Relaxed crystal structures

Nb4VO12 (P1), relaxed in r2SCAN+U:
{"group": "P1", "cell": {"a": 5.077, "b": 5.553, "c": 7.65, "alpha": 84.78, "beta": 89.57, "gamma": 89.77}, "sites": [["Nb", "1a", 0, 0, 0], ["Nb", "1a", 0.0281, 0.0197, 0.4678], ["Nb", "1a", 0.4912, 0.4861, -0.0023], ["Nb", "1a", 0.527, 0.4879, 0.4773], ["V", "1a", 0.5348, 0.8896, 0.6993], ["O", "1a", 0.1333, 0.0171, 0.2374], ["O", "1a", 0.199, 0.332, 0.9365], ["O", "1a", 0.2557, 0.7513, 0.5562], ["O", "1a", 0.3251, 0.8538, 0.9037], ["O", "1a", 0.3516, 0.195, 0.5736], ["O", "1a", 0.4026, 0.5247, 0.2507], ["O", "1a", 0.6138, 0.5598, 0.7466], ["O", "1a", 0.7076, 0.2201, 0.0409], ["O", "1a", 0.7238, 0.8267, 0.4611], ["O", "1a", 0.8135, 0.7272, 0.0452], ["O", "1a", 0.8427, 0.0223, 0.7367], ["O", "1a", 0.8497, 0.338, 0.4424]]}
